Relaxed structures from a DFT study of Sr on Hf's site in HfO2 (Pca21)

They can include metastable forms and reference structures, such as a clean host or a free molecule. Learned potentials proposed many of the starting structures, and made any amorphous part.

A periodic cell (Hf47O96Sr), relaxed in HSE06:
144
Lattice="-5.245 -10.0681 5.0615 -5.245 5.0341 -10.1229 5.245 -5.0341 -10.1229" pbc="T T T"
Hf -0.17 -1.177 -17.689
O -1.33 -4.859 -16.452
O -1.396 0.204 -16.432
O -0.71 -2.164 -15.892
Hf -2.461 -6.118 -15.165
Hf 0.186 -3.85 -15.186
Hf -2.46 -1.153 -15.168
O -3.851 -5.233 -13.877
O -1.228 -4.85 -13.924
O -3.846 -0.15 -13.912
O -1.221 0.212 -13.904
O -1.905 -7.223 -13.414
O -4.537 -2.855 -13.372
O 0.645 -2.9 -13.358
O -1.94 -2.153 -13.357
O -4.54 -7.935 -13.293
Hf 2.417 -3.865 -12.655
Hf -2.78 1.179 -12.651
Hf -2.771 -8.899 -12.624
Hf -5.412 -6.215 -12.65
Hf -0.186 -6.215 -12.63
Hf -2.806 -3.847 -12.629
Hf -0.172 -1.177 -12.645
O -4.022 -10.263 -11.37
O -1.39 -9.91 -11.411
O -4.037 -5.228 -11.369
O 1.198 -5.239 -11.376
O -1.416 -4.855 -11.387
O 3.841 -4.838 -11.387
O -4.026 -0.189 -11.402
O -1.409 0.175 -11.398
O 1.89 -2.856 -10.859
O -3.316 -7.907 -10.819
O -5.932 -7.18 -10.779
O -0.717 -7.219 -10.846
O -3.336 -2.869 -10.833
O -5.943 -2.16 -10.849
O -0.716 -2.176 -10.83
O -3.321 2.143 -10.835
Hf -2.454 -11.235 -10.097
Hf -5.051 -8.918 -10.104
Hf 0.155 -8.916 -10.083
Hf -2.448 -6.22 -10.095
Hf 2.769 -6.209 -10.104
Hf -5.08 -3.861 -10.114
Hf 0.172 -3.864 -10.126
Hf -2.448 -1.175 -10.135
Hf -5.076 1.173 -10.137
O -1.325 -9.792 -8.921
O 1.405 -5.22 -8.85
O -1.216 -4.841 -8.857
O -3.84 -0.191 -8.874
O -6.417 0.208 -8.873
O -1.22 0.171 -8.878
O -3.876 -10.302 -8.843
O -3.838 -5.221 -8.849
O -6.445 -4.832 -8.792
O 4.017 -4.843 -8.829
O -1.994 -12.378 -8.447
O -7.224 -2.086 -8.365
O -4.516 -7.927 -8.307
O 0.705 -7.88 -8.305
O -7.163 -7.173 -8.301
O -1.928 -7.173 -8.261
O 3.336 -7.189 -8.308
O -4.558 -2.859 -8.317
O 0.701 -2.878 -8.316
O -1.928 -2.176 -8.317
O -4.539 2.178 -8.33
Sr -0.002 -11.465 -7.579
Hf -2.737 -8.944 -7.58
Hf 2.462 -8.877 -7.582
Hf -5.365 -6.263 -7.58
Hf -0.166 -6.2 -7.576
Hf -2.79 -3.867 -7.594
Hf 2.452 -3.854 -7.565
Hf -0.172 -1.205 -7.632
Hf -5.4 -1.136 -7.64
Hf -2.822 1.176 -7.613
Hf -7.647 -3.681 -7.256
O -1.422 0.177 -6.377
O -4.024 -10.265 -6.326
O -9.168 -5.221 -6.298
O -3.991 -5.24 -6.326
O 1.21 -5.181 -6.318
O -1.402 -4.819 -6.325
O -4.028 -0.233 -6.33
O 1.366 -10.141 -6.238
O -1.415 -9.849 -6.247
O -6.528 -4.963 -6.229
O -6.151 -2.392 -6.008
O -3.326 -7.892 -5.754
O 1.906 -7.814 -5.795
O -5.953 -7.267 -5.79
O -0.69 -7.179 -5.758
O -3.361 -2.857 -5.782
O -8.695 -2.745 -5.795
O -0.718 -2.163 -5.802
O -3.349 2.161 -5.827
O 1.931 -2.853 -5.74
O -0.776 -12.315 -5.465
Hf -5.053 -8.918 -5.059
Hf 0.167 -8.901 -5.071
Hf -2.431 -6.218 -5.069
Hf 0.167 -3.832 -5.052
Hf -2.454 -1.182 -5.053
Hf 0.175 -13.97 -4.988
Hf -2.432 -11.245 -5.029
Hf -7.696 -6.263 -5.028
Hf -5.028 -3.9 -5.037
O -3.843 -10.262 -3.78
O -9.065 -5.241 -3.758
O -3.835 -5.228 -3.804
O -6.453 -4.854 -3.783
O -1.209 -4.827 -3.796
O -3.852 -0.203 -3.802
O -1.206 0.156 -3.845
O -1.209 -9.858 -3.748
O -4.538 -2.845 -3.287
O 0.738 -2.767 -3.269
O -4.552 -7.925 -3.222
O -7.151 -7.227 -3.238
O -1.926 -7.186 -3.232
O -1.909 -2.169 -3.243
O -1.971 -12.182 -3.096
Hf -2.781 -8.89 -2.528
Hf -5.406 -6.203 -2.533
Hf -0.163 -6.206 -2.543
Hf -2.801 -3.846 -2.527
Hf -0.2 -1.157 -2.464
O -4.02 -10.3 -1.264
O -4.029 -5.21 -1.296
O -1.392 -4.811 -1.286
O -1.4 -9.861 -1.223
O -3.333 -2.836 -0.751
O -3.373 -7.881 -0.743
O -5.935 -7.198 -0.71
O -0.698 -2.15 -0.695
Hf -5.162 -8.953 -0.195
Hf -2.449 -6.178 -0.067
Hf -2.368 -11.267 0.004
O -3.72 -5.107 1.171
O -3.948 -10.111 1.332
O -4.192 -8.728 1.71

A periodic cell (Hf47O96Sr, charge -2), relaxed in HSE06:
144
Lattice="-5.245 -10.0681 5.0615 -5.245 5.0341 -10.1229 5.245 -5.0341 -10.1229" pbc="T T T"
Sr -0.096 -1.234 -17.676
O -1.396 -4.831 -16.46
O -1.469 0.284 -16.336
O -0.762 -2.193 -15.556
Hf -2.45 -6.195 -15.19
Hf 0.186 -3.863 -15.144
Hf -2.448 -1.16 -15.142
O -3.836 -5.215 -13.919
O -1.222 -4.829 -13.902
O -3.855 -0.178 -13.914
O -1.213 0.207 -13.866
O -4.556 -7.876 -13.354
O -1.909 -7.183 -13.381
O -4.548 -2.863 -13.37
O 0.704 -2.9 -13.302
O -1.99 -2.105 -13.209
Hf -2.783 1.174 -12.65
Hf -2.772 -8.864 -12.626
Hf -5.419 -6.201 -12.632
Hf -0.168 -6.203 -12.642
Hf -2.803 -3.854 -12.63
Hf 2.466 -3.864 -12.631
Hf -0.171 -1.184 -12.643
O -1.347 -9.852 -11.392
O -4.044 -5.187 -11.385
O 1.217 -5.217 -11.383
O 3.859 -4.866 -11.426
O -1.404 -4.834 -11.38
O -4.01 -0.204 -11.404
O -1.391 0.203 -11.364
O -3.873 -10.121 -11.271
O -3.312 2.184 -10.881
O -3.352 -7.797 -10.85
O -5.941 -7.168 -10.808
O -0.712 -7.194 -10.837
O -3.326 -2.888 -10.789
O 1.94 -2.877 -10.811
O -5.942 -2.17 -10.842
O -0.67 -2.166 -10.8
Hf -2.457 -11.214 -10.131
Hf -5.079 -8.889 -10.108
Hf 0.172 -8.893 -10.126
Hf -2.455 -6.183 -10.107
Hf 2.797 -6.205 -10.111
Hf -5.092 -3.857 -10.1
Hf 0.18 -3.869 -10.104
Hf -2.434 -1.196 -10.134
Hf -5.056 1.151 -10.143
O -1.237 -9.883 -8.859
O -3.852 -5.232 -8.85
O 3.884 -4.7 -8.945
O -3.828 -0.354 -8.87
O -6.46 0.144 -8.884
O -3.851 -10.277 -8.808
O 1.354 -5.264 -8.849
O -6.472 -4.846 -8.847
O -1.225 -4.835 -8.844
O -1.216 0.18 -8.849
O 3.19 -7.305 -8.44
O -4.439 1.937 -8.433
O -1.926 -12.243 -8.301
O -4.544 -7.901 -8.286
O 0.626 -7.945 -8.284
O -7.164 -7.197 -8.306
O -1.943 -7.195 -8.297
O -4.568 -2.912 -8.26
O 0.715 -2.871 -8.306
O -7.163 -2.185 -8.316
O -1.904 -2.189 -8.297
Hf -0.184 -11.248 -7.583
Hf -2.799 -8.9 -7.576
Hf 2.432 -8.9 -7.601
Hf -5.42 -6.208 -7.587
Hf -0.175 -6.216 -7.586
Hf -8.052 -3.855 -7.583
Hf -2.797 -3.863 -7.584
Hf 2.47 -3.883 -7.591
Hf -5.405 -1.173 -7.6
Hf -0.164 -1.189 -7.585
Hf -2.797 1.134 -7.617
O -4.028 -10.265 -6.303
O 1.202 -10.263 -6.321
O -1.411 -9.882 -6.32
O -9.279 -5.223 -6.338
O -4.03 -5.232 -6.32
O 1.201 -5.215 -6.329
O -1.415 -4.852 -6.325
O -6.654 -4.835 -6.321
O -4.007 -0.205 -6.329
O -1.388 0.179 -6.317
O -0.707 -12.234 -5.767
O -3.322 -7.907 -5.764
O 1.902 -7.883 -5.791
O -5.93 -7.196 -5.774
O -0.711 -7.203 -5.761
O -3.317 -2.873 -5.77
O -8.58 -2.827 -5.809
O 1.891 -2.833 -5.768
O -5.945 -2.159 -5.769
O -0.711 -2.177 -5.785
O -3.362 2.203 -5.82
Hf -5.076 -8.898 -5.056
Hf 0.177 -8.891 -5.061
Hf -7.688 -6.2 -5.053
Hf -2.453 -6.207 -5.055
Hf -5.072 -3.854 -5.061
Hf 0.177 -3.857 -5.063
Hf -2.446 -1.174 -5.063
Hf 0.167 -13.935 -5.032
Hf -2.449 -11.25 -5.034
O -8.948 -5.068 -3.875
O -3.844 -10.253 -3.789
O -1.214 -9.865 -3.791
O -3.82 -5.216 -3.793
O -6.4 -4.853 -3.79
O -1.212 -4.848 -3.805
O -3.827 -0.197 -3.785
O -1.215 0.186 -3.808
O -4.543 -2.852 -3.26
O 0.708 -2.867 -3.253
O -1.912 -2.177 -3.263
O -1.944 -12.182 -3.187
O -4.539 -7.899 -3.246
O -7.163 -7.198 -3.242
O -1.923 -7.202 -3.24
Hf -2.794 -8.896 -2.526
Hf -5.406 -6.208 -2.526
Hf -0.173 -6.203 -2.536
Hf -2.795 -3.853 -2.528
Hf -0.167 -1.176 -2.53
O -4.031 -10.252 -1.269
O -1.415 -9.859 -1.254
O -4.013 -5.237 -1.264
O -1.418 -4.864 -1.288
O -3.367 -2.853 -0.762
O -3.331 -7.901 -0.718
O -5.96 -7.201 -0.715
O -0.705 -2.19 -0.737
Hf -2.456 -11.243 0.002
Hf -5.082 -8.894 -0.004
Hf -2.45 -6.208 -0.001
O -3.844 -10.251 1.259
O -3.852 -5.236 1.258
O -4.553 -7.896 1.807

A periodic cell (Hf47O96Sr), relaxed in DD-r2SCAN (21.2% exact exchange):
144
Lattice="-5.2256 -10.0338 5.043 -5.2256 5.0169 -10.086 5.2256 -5.0169 -10.086" pbc="T T T"
Hf -0.172 -1.17 -17.629
O -1.322 -4.835 -16.396
O -1.387 0.209 -16.377
O -0.704 -2.148 -15.825
Hf -2.452 -6.101 -15.116
Hf 0.181 -3.838 -15.133
Hf -2.455 -1.146 -15.116
O -1.233 -4.828 -13.878
O -3.842 -0.153 -13.865
O -1.228 0.219 -13.858
O -3.847 -5.221 -13.835
O -1.906 -7.192 -13.355
O -4.53 -2.852 -13.315
O 0.632 -2.898 -13.299
O -1.942 -2.137 -13.3
O -4.534 -7.917 -13.232
Hf -2.763 -8.87 -12.581
Hf -5.395 -6.192 -12.61
Hf -0.187 -6.191 -12.587
Hf 2.406 -3.855 -12.612
Hf -2.797 -3.837 -12.59
Hf -0.174 -1.171 -12.602
Hf -2.773 1.175 -12.608
O -1.38 -9.869 -11.373
O -4.009 -0.192 -11.365
O -1.4 0.182 -11.36
O -4.003 -10.233 -11.333
O -4.016 -5.216 -11.334
O 1.198 -5.225 -11.338
O -1.406 -4.831 -11.35
O 3.833 -4.81 -11.349
O -3.301 -7.886 -10.77
O -0.711 -7.186 -10.798
O -3.318 -2.866 -10.787
O 1.89 -2.853 -10.809
O -0.708 -2.159 -10.781
O -5.917 -2.146 -10.801
O -3.307 2.13 -10.788
O -5.908 -7.148 -10.732
Hf -2.448 -11.195 -10.065
Hf -5.036 -8.888 -10.072
Hf 0.152 -8.887 -10.05
Hf -2.443 -6.196 -10.062
Hf 2.755 -6.185 -10.07
Hf 0.167 -3.852 -10.092
Hf -5.061 -3.849 -10.082
Hf -2.444 -1.168 -10.103
Hf -5.062 1.167 -10.102
O -1.328 -9.755 -8.893
O -3.872 -10.271 -8.816
O -3.833 -5.209 -8.822
O 1.389 -5.207 -8.822
O -6.426 -4.81 -8.767
O -1.222 -4.819 -8.829
O 3.992 -4.82 -8.801
O -3.835 -0.195 -8.847
O -6.402 0.209 -8.844
O -1.227 0.177 -8.849
O -2.002 -12.327 -8.407
O -4.512 -7.907 -8.267
O 0.693 -7.859 -8.266
O 3.315 -7.158 -8.273
O -7.15 -7.135 -8.261
O -4.549 -2.856 -8.28
O 0.689 -2.876 -8.276
O -1.93 -2.161 -8.28
O -7.212 -2.078 -8.327
O -4.533 2.164 -8.292
O -1.931 -7.142 -8.222
Sr 0 -11.432 -7.561
Hf -2.73 -8.914 -7.555
Hf 2.452 -8.849 -7.558
Hf -5.347 -6.238 -7.555
Hf -0.169 -6.178 -7.551
Hf -2.782 -3.855 -7.57
Hf -0.174 -1.199 -7.606
Hf -5.384 -1.134 -7.613
Hf -2.814 1.169 -7.59
Hf 2.441 -3.842 -7.542
Hf -7.638 -3.686 -7.25
O -1.414 0.182 -6.359
O -4.006 -10.234 -6.306
O -9.133 -5.212 -6.281
O -3.976 -5.225 -6.308
O 1.21 -5.17 -6.299
O -1.393 -4.797 -6.305
O -4.01 -0.237 -6.312
O 1.364 -10.113 -6.223
O -1.406 -9.812 -6.232
O -6.507 -4.94 -6.214
O -6.123 -2.373 -5.976
O 1.902 -7.796 -5.763
O -5.927 -7.234 -5.757
O -3.345 -2.855 -5.753
O -8.656 -2.75 -5.767
O -0.714 -2.15 -5.774
O -3.333 2.146 -5.798
O -3.312 -7.872 -5.721
O -0.685 -7.148 -5.728
O 1.928 -2.851 -5.71
O -0.762 -12.256 -5.427
Hf 0.164 -8.875 -5.059
Hf -2.426 -6.195 -5.052
Hf 0.17 -13.922 -4.973
Hf -2.428 -11.202 -5.014
Hf -5.039 -8.89 -5.042
Hf -7.671 -6.24 -5.013
Hf -5.017 -3.885 -5.023
Hf 0.162 -3.822 -5.039
Hf -2.449 -1.176 -5.039
O -3.839 -10.232 -3.767
O -9.043 -5.227 -3.75
O -3.832 -5.217 -3.794
O -6.441 -4.831 -3.775
O -1.215 -4.804 -3.786
O -3.847 -0.207 -3.793
O -1.209 0.156 -3.838
O -1.216 -9.817 -3.74
O -4.53 -2.841 -3.268
O 0.729 -2.757 -3.255
O -4.546 -7.908 -3.194
O -7.134 -7.195 -3.217
O -1.93 -7.153 -3.208
O -1.912 -2.154 -3.222
O -1.975 -12.132 -3.076
Hf -2.772 -8.862 -2.52
Hf -5.389 -6.179 -2.528
Hf -0.165 -6.184 -2.537
Hf -2.793 -3.835 -2.522
Hf -0.201 -1.149 -2.458
O -4.001 -10.275 -1.255
O -4.01 -5.199 -1.296
O -1.383 -4.789 -1.284
O -1.39 -9.823 -1.225
O -3.355 -7.866 -0.725
O -5.909 -7.163 -0.696
O -3.319 -2.831 -0.742
O -0.693 -2.133 -0.688
Hf -5.146 -8.918 -0.197
Hf -2.443 -6.156 -0.068
Hf -2.364 -11.225 0
O -3.712 -5.088 1.161
O -3.927 -10.039 1.335
O -4.23 -8.67 1.73

A periodic cell (Hf47O96Sr, charge -2), relaxed in DD-r2SCAN (21.2% exact exchange):
144
Lattice="-5.2256 -10.0338 5.043 -5.2256 5.0169 -10.086 5.2256 -5.0169 -10.086" pbc="T T T"
Sr -0.093 -1.23 -17.619
O -1.381 -4.805 -16.403
O -1.457 0.289 -16.284
O -0.745 -2.17 -15.481
Hf -2.441 -6.172 -15.138
Hf 0.185 -3.851 -15.095
Hf -2.441 -1.151 -15.092
O -3.83 -5.203 -13.873
O -1.226 -4.805 -13.857
O -3.848 -0.183 -13.87
O -1.217 0.213 -13.822
O -4.545 -7.856 -13.296
O -1.908 -7.15 -13.325
O -4.538 -2.861 -13.313
O 0.695 -2.899 -13.243
O -1.991 -2.089 -13.151
Hf -2.76 -8.836 -12.585
Hf -5.398 -6.178 -12.591
Hf -0.166 -6.179 -12.601
Hf 2.458 -3.853 -12.59
Hf -2.791 -3.842 -12.589
Hf -0.17 -1.179 -12.605
Hf -2.772 1.168 -12.608
O -1.335 -9.813 -11.355
O 3.855 -4.842 -11.388
O -3.987 -0.209 -11.369
O -4.02 -5.176 -11.349
O 1.222 -5.206 -11.347
O -1.389 -4.812 -11.344
O -1.377 0.208 -11.331
O -3.853 -10.09 -11.237
O -3.331 -7.778 -10.8
O -0.702 -7.162 -10.789
O -5.912 -7.136 -10.76
O 1.941 -2.874 -10.763
O -5.913 -2.155 -10.794
O -0.66 -2.151 -10.753
O -3.293 2.167 -10.828
O -3.307 -2.888 -10.741
Hf -2.448 -11.175 -10.098
Hf -5.06 -8.861 -10.077
Hf 0.171 -8.864 -10.092
Hf -2.446 -6.159 -10.075
Hf 2.788 -6.182 -10.078
Hf 0.18 -3.858 -10.073
Hf -5.073 -3.845 -10.068
Hf -2.424 -1.191 -10.105
Hf -5.038 1.143 -10.109
O 3.865 -4.678 -8.917
O -6.448 0.15 -8.856
O -3.844 -10.246 -8.784
O -1.24 -9.843 -8.832
O 1.342 -5.25 -8.823
O -3.845 -5.219 -8.824
O -6.456 -4.823 -8.821
O -1.228 -4.812 -8.818
O -3.822 -0.36 -8.848
O -1.218 0.184 -8.825
O 3.167 -7.268 -8.397
O -4.439 1.911 -8.388
O -1.925 -12.194 -8.263
O -7.145 -7.163 -8.266
O -1.941 -7.162 -8.258
O 0.706 -2.868 -8.268
O -7.143 -2.169 -8.278
O -1.903 -2.173 -8.259
O -4.533 -7.882 -8.247
O 0.618 -7.926 -8.244
O -4.558 -2.909 -8.22
Hf -0.182 -11.206 -7.561
Hf -2.788 -8.871 -7.554
Hf 2.425 -8.873 -7.578
Hf -5.399 -6.184 -7.564
Hf -0.173 -6.193 -7.563
Hf -2.785 -3.851 -7.562
Hf 2.461 -3.87 -7.567
Hf -8.021 -3.844 -7.561
Hf -5.385 -1.167 -7.577
Hf -0.163 -1.183 -7.563
Hf -2.785 1.127 -7.594
O -4.004 -10.236 -6.288
O 1.207 -10.233 -6.303
O -1.396 -9.841 -6.303
O -9.235 -5.212 -6.321
O -4.007 -5.22 -6.302
O 1.204 -5.203 -6.311
O -6.621 -4.811 -6.304
O -1.402 -4.829 -6.307
O -3.982 -0.212 -6.312
O -1.376 0.184 -6.3
O 1.905 -7.864 -5.759
O -8.542 -2.824 -5.782
O -0.702 -2.161 -5.756
O -3.344 2.188 -5.792
O -0.697 -12.184 -5.738
O -3.303 -7.888 -5.734
O -5.901 -7.164 -5.745
O -0.701 -7.17 -5.731
O -3.297 -2.872 -5.74
O 1.889 -2.83 -5.737
O -5.917 -2.143 -5.74
Hf 0.167 -13.889 -5.019
Hf -2.44 -11.209 -5.022
Hf -5.057 -8.87 -5.044
Hf 0.176 -8.862 -5.047
Hf -7.659 -6.176 -5.041
Hf -2.444 -6.184 -5.042
Hf -5.054 -3.842 -5.047
Hf 0.175 -3.846 -5.049
Hf -2.438 -1.168 -5.049
O -8.918 -5.053 -3.867
O -3.837 -10.224 -3.782
O -1.217 -9.826 -3.784
O -3.814 -5.204 -3.785
O -6.383 -4.831 -3.781
O -1.216 -4.825 -3.795
O -3.821 -0.201 -3.778
O -1.219 0.191 -3.8
O -1.943 -12.134 -3.167
O -4.53 -7.88 -3.226
O -7.148 -7.166 -3.222
O -1.923 -7.169 -3.22
O 0.698 -2.865 -3.231
O -4.531 -2.85 -3.24
O -1.912 -2.161 -3.241
Hf -2.783 -8.867 -2.522
Hf -5.386 -6.184 -2.522
Hf -0.171 -6.18 -2.531
Hf -2.785 -3.842 -2.524
Hf -0.165 -1.17 -2.525
O -4.008 -10.223 -1.27
O -1.401 -9.819 -1.255
O -3.991 -5.224 -1.266
O -1.404 -4.841 -1.288
O -3.346 -2.852 -0.75
O -3.312 -7.882 -0.708
O -5.931 -7.169 -0.705
O -0.695 -2.174 -0.723
Hf -2.447 -11.202 -0.003
Hf -5.063 -8.866 -0.009
Hf -2.442 -6.186 -0.006
O -3.838 -10.223 1.248
O -3.846 -5.225 1.248
O -4.542 -7.877 1.808

A periodic cell (Hf47O96Sr), relaxed in r2SCAN:
144
Lattice="-5.2462 -10.0603 5.0588 -5.2462 5.0301 -10.1176 5.2462 -5.0301 -10.1176" pbc="T T T"
Hf -0.174 -1.174 -17.685
O -1.33 -4.843 -16.447
O -1.397 0.212 -16.425
O -0.705 -2.154 -15.873
Hf -2.459 -6.113 -15.165
Hf 0.183 -3.848 -15.183
Hf -2.464 -1.148 -15.165
O -3.859 -5.236 -13.876
O -1.234 -4.839 -13.92
O -3.853 -0.154 -13.907
O -1.228 0.222 -13.898
O -1.917 -7.21 -13.395
O -4.55 -2.859 -13.357
O -4.553 -7.937 -13.272
O 0.632 -2.905 -13.34
O -1.951 -2.144 -13.341
Hf -5.417 -6.208 -12.652
Hf 2.414 -3.865 -12.653
Hf -2.774 -8.893 -12.623
Hf -0.189 -6.208 -12.629
Hf -2.81 -3.846 -12.631
Hf -0.176 -1.174 -12.644
Hf -2.784 1.177 -12.65
O -4.023 -10.262 -11.366
O -1.39 -9.895 -11.407
O -4.037 -5.232 -11.367
O 1.198 -5.24 -11.372
O -1.417 -4.842 -11.384
O 3.842 -4.821 -11.381
O -4.029 -0.195 -11.399
O -1.41 0.183 -11.394
O -3.312 -7.907 -10.802
O -5.93 -7.168 -10.766
O -0.712 -7.206 -10.831
O -3.33 -2.873 -10.821
O 1.898 -2.86 -10.842
O -5.939 -2.151 -10.834
O -0.71 -2.165 -10.814
O -3.317 2.135 -10.821
Hf -2.458 -11.225 -10.099
Hf -5.055 -8.913 -10.106
Hf 0.152 -8.911 -10.084
Hf -2.452 -6.212 -10.096
Hf 2.766 -6.201 -10.105
Hf -5.082 -3.859 -10.116
Hf 0.168 -3.862 -10.126
Hf -2.452 -1.172 -10.136
Hf -5.082 1.17 -10.137
O -1.33 -9.777 -8.919
O -1.223 -4.83 -8.855
O -3.846 -0.197 -8.874
O -6.424 0.213 -8.87
O -1.227 0.18 -8.875
O -3.884 -10.299 -8.843
O -3.844 -5.223 -8.848
O 1.398 -5.223 -8.848
O -6.448 -4.821 -8.793
O 4.011 -4.831 -8.825
O -2.017 -12.355 -8.43
O -7.24 -2.081 -8.353
O -4.531 -7.927 -8.293
O 0.693 -7.881 -8.29
O -7.181 -7.154 -8.286
O 3.325 -7.177 -8.297
O -4.567 -2.861 -8.306
O 0.69 -2.883 -8.302
O -1.939 -2.167 -8.305
O -4.552 2.171 -8.317
O -1.941 -7.161 -8.247
Sr -0.002 -11.464 -7.588
Hf -2.742 -8.938 -7.582
Hf 2.461 -8.872 -7.584
Hf -5.369 -6.254 -7.582
Hf -0.171 -6.194 -7.578
Hf -2.793 -3.866 -7.596
Hf 2.449 -3.853 -7.567
Hf -0.175 -1.201 -7.632
Hf -5.404 -1.135 -7.64
Hf -2.825 1.173 -7.616
Hf -7.669 -3.691 -7.27
O -1.423 0.184 -6.377
O -4.025 -10.263 -6.326
O -1.414 -9.839 -6.253
O -9.174 -5.228 -6.297
O -3.996 -5.241 -6.326
O 1.21 -5.185 -6.317
O -1.403 -4.808 -6.323
O -4.029 -0.24 -6.329
O 1.366 -10.142 -6.241
O -6.536 -4.953 -6.232
O -6.143 -2.376 -5.993
O 1.912 -7.816 -5.78
O -5.948 -7.254 -5.776
O -3.356 -2.862 -5.769
O -8.687 -2.756 -5.779
O -0.715 -2.155 -5.792
O -3.344 2.152 -5.816
O -3.322 -7.893 -5.738
O -0.686 -7.168 -5.746
O 1.936 -2.86 -5.727
O -0.764 -12.292 -5.444
Hf -5.058 -8.913 -5.061
Hf 0.166 -8.897 -5.077
Hf -2.435 -6.212 -5.071
Hf 0.163 -3.831 -5.058
Hf -2.458 -1.178 -5.057
Hf 0.172 -13.962 -4.989
Hf -2.436 -11.233 -5.033
Hf -7.701 -6.257 -5.03
Hf -5.035 -3.895 -5.042
O -3.849 -10.261 -3.779
O -1.216 -9.841 -3.752
O -9.074 -5.243 -3.759
O -3.843 -5.233 -3.804
O -6.462 -4.842 -3.785
O -1.215 -4.815 -3.796
O -3.86 -0.21 -3.803
O -1.213 0.162 -3.847
O -4.551 -2.849 -3.277
O 0.73 -2.762 -3.265
O -4.566 -7.928 -3.205
O -7.164 -7.214 -3.225
O -1.938 -7.173 -3.219
O -1.922 -2.159 -3.231
O -1.983 -12.166 -3.086
Hf -2.784 -8.886 -2.531
Hf -5.41 -6.195 -2.538
Hf -0.167 -6.2 -2.547
Hf -2.805 -3.845 -2.532
Hf -0.205 -1.151 -2.467
O -4.018 -10.305 -1.26
O -4.032 -5.214 -1.298
O -1.394 -4.799 -1.287
O -1.398 -9.846 -1.228
O -3.365 -7.886 -0.73
O -5.929 -7.183 -0.694
O -3.33 -2.838 -0.744
O -0.694 -2.139 -0.688
Hf -5.162 -8.946 -0.199
Hf -2.453 -6.174 -0.072
Hf -2.37 -11.257 -0.003
O -3.723 -5.103 1.165
O -3.942 -10.085 1.34
O -4.241 -8.684 1.734
